Relaxed structures: I4/mmm MoSi2(110) on P63/mmc YSF(0001)

3 cells of MoSi2(110) on 4 of YSF(0001), with [3-3-1] along [2-1-10]; the film is strained by +3.0% and +2.8% in the plane and −0.9% along its normal. The learned potential PET-MAD placed the film on the substrate, for up to three pairs of terminations. DFT then relaxed up to 6 Å on each side of the interface, with the rest of the substrate held and the rest of the film rigid, and the same atoms of each slab alone.

The interface (24 F, 18 Mo, 24 S, 36 Si and 24 Y atoms), relaxed in r2SCAN+rVV10:
126
Lattice="-4.0266 6.9743 0 -4.0266 -6.9743 0 0 0 51.84" pbc="T T F"
F -6.25 -1.019 6.707
F -4.237 2.468 6.707
F -2.257 -3.344 6.779
F -0.243 0.143 6.779
Y -6.278 1.291 7.082
Y -4.265 4.778 7.082
S -6.051 1.169 9.591
S -4.038 4.656 9.591
S -4 -2.343 9.65
S -1.987 1.145 9.65
Y -5.984 -3.523 11.024
Y -3.971 -0.036 11.024
Y -2.066 -3.457 11.107
Y -0.053 0.03 11.107
S -4.027 -4.65 12.51
S -6.04 -1.162 12.51
S -2.013 -1.162 12.51
S -4.027 2.325 12.51
Y -4.027 -4.65 15.245
F -2.013 -3.487 15.245
F -4.027 -2.325 15.245
Y -6.04 -1.162 15.245
Y -2.013 -1.162 15.245
F -4.027 0 15.245
F 0 0 15.245
F -6.04 1.162 15.245
F -2.013 1.162 15.245
Y -4.027 2.325 15.245
F -2.013 3.487 15.245
F -4.027 4.65 15.245
S -4.027 -4.65 17.979
S -6.04 -1.162 17.979
S -2.013 -1.162 17.979
S -4.027 2.325 17.979
Y -2.013 -3.487 19.422
Y -4.027 0 19.422
Y 0 0 19.422
Y -2.013 3.487 19.422
S -4.027 -2.325 20.864
S -6.04 1.162 20.864
S -2.013 1.162 20.864
S -4.027 4.65 20.864
F -4.027 -4.65 23.599
F -2.013 -3.487 23.599
Y -4.027 -2.325 23.599
F -6.04 -1.162 23.599
F -2.013 -1.162 23.599
F -4.027 0 23.599
F 0 0 23.599
Y -6.04 1.162 23.599
Y -2.013 1.162 23.599
F -4.027 2.325 23.599
F -2.013 3.487 23.599
Y -4.027 4.65 23.599
S -3.938 -2.381 26.313
S -1.917 1.117 26.314
S -6.065 1.196 26.351
S -4.025 4.671 26.357
Y -6.007 -3.512 27.701
Y -4.023 -0.012 27.658
Y -7.986 -0.013 27.863
Y -5.979 3.471 27.861
S -5.958 -1.272 29.215
S -2.055 -1.093 29.187
S -3.917 2.258 29.21
S -4.036 -4.576 29.354
Y -2.36 0.946 31.166
Y -4.283 -2.27 31.276
F -4.253 -0.075 31.325
F -1.813 3.088 31.744
F -2.26 -1.591 31.901
F -0.403 0.608 32.086
Si -0.574 0.658 33.911
Si -3.221 -4.044 34.047
Mo -1.98 -1.656 34.082
Si -4.715 -1.57 34.127
Si -3.203 0.73 34.069
Si -4.718 2.999 34.052
Mo -1.939 3.044 34.071
Si -3.25 5.368 34.078
Mo -5.947 0.691 34.162
Si -4.652 -3.961 36.23
Si -3.265 3.027 36.241
Si -4.657 5.34 36.246
Mo -5.977 -1.647 36.292
Si -3.264 -1.645 36.253
Si -7.285 0.691 36.264
Si -4.642 0.702 36.268
Mo -1.944 0.699 36.257
Mo -5.979 3.028 36.284
Si -3.27 -3.957 38.51
Si -4.643 -1.635 38.514
Mo -1.942 -1.627 38.508
Mo -5.967 0.693 38.504
Si -3.258 0.692 38.501
Si -0.615 0.694 38.516
Si -4.641 3.021 38.512
Mo -1.943 3.013 38.504
Si -3.275 5.341 38.519
Si -4.654 -3.953 40.746
Mo -5.966 -1.632 40.745
Si -3.253 -1.635 40.745
Si -7.28 0.69 40.745
Si -4.654 0.697 40.746
Mo -1.939 0.692 40.745
Mo -5.966 3.017 40.745
Si -3.253 3.015 40.745
Si -4.654 5.346 40.746
Mo -1.94 -1.632 42.947
Mo -5.967 0.692 42.947
Mo -1.94 3.017 42.947
Si -3.26 -3.956 42.989
Si -4.648 -1.631 42.988
Si -3.26 0.693 42.989
Si -0.622 0.694 42.988
Si -4.648 3.019 42.988
Si -3.26 5.343 42.989
Mo -5.966 -1.628 45.102
Mo -1.939 0.697 45.102
Mo -5.966 3.022 45.102
Si -4.648 -3.956 45.183
Si -3.261 -1.629 45.187
Si -7.287 0.696 45.187
Si -4.648 0.694 45.183
Si -3.261 3.021 45.187
Si -4.648 5.343 45.183

The strained slab of I4/mmm MoSi2(110) alone (18 Mo and 36 Si atoms), relaxed in r2SCAN+rVV10:
54
Lattice="-4.0266 6.9743 0 -4.0266 -6.9743 0 0 0 25.6" pbc="T T F"
Si -3.162 -3.97 7.215
Si -4.647 -1.646 7.214
Si -3.162 0.679 7.215
Si -0.62 0.679 7.214
Si -4.647 3.004 7.214
Si -3.162 5.329 7.215
Mo -1.891 -1.646 7.287
Mo -5.918 0.679 7.287
Mo -1.891 3.004 7.287
Si -4.603 -3.971 9.413
Si -3.205 -1.646 9.413
Si -7.232 0.679 9.413
Si -4.603 0.679 9.413
Si -3.205 3.004 9.413
Si -4.603 5.329 9.413
Mo -5.918 -1.646 9.454
Mo -1.891 0.679 9.454
Mo -5.918 3.004 9.454
Si -3.218 -3.971 11.678
Si -4.59 -1.646 11.677
Mo -1.891 -1.646 11.673
Mo -5.918 0.679 11.673
Si -3.218 0.679 11.678
Si -0.564 0.679 11.677
Si -4.59 3.004 11.677
Mo -1.891 3.004 11.673
Si -3.218 5.328 11.678
Si -4.605 -3.966 13.912
Mo -5.917 -1.646 13.911
Si -3.204 -1.648 13.911
Si -7.231 0.676 13.911
Si -4.605 0.683 13.912
Mo -1.89 0.678 13.911
Mo -5.917 3.003 13.911
Si -3.204 3.001 13.911
Si -4.605 5.333 13.912
Mo -1.891 -1.646 16.112
Mo -5.918 0.678 16.112
Mo -1.891 3.003 16.112
Si -3.211 -3.97 16.155
Si -4.599 -1.645 16.154
Si -3.211 0.679 16.155
Si -0.573 0.68 16.154
Si -4.599 3.005 16.154
Si -3.211 5.329 16.155
Si -4.599 -3.97 18.348
Mo -5.917 -1.642 18.268
Si -4.599 0.68 18.348
Mo -1.89 0.683 18.268
Mo -5.917 3.008 18.268
Si -4.599 5.329 18.348
Si -3.212 -1.642 18.352
Si -7.238 0.682 18.352
Si -3.212 3.007 18.352
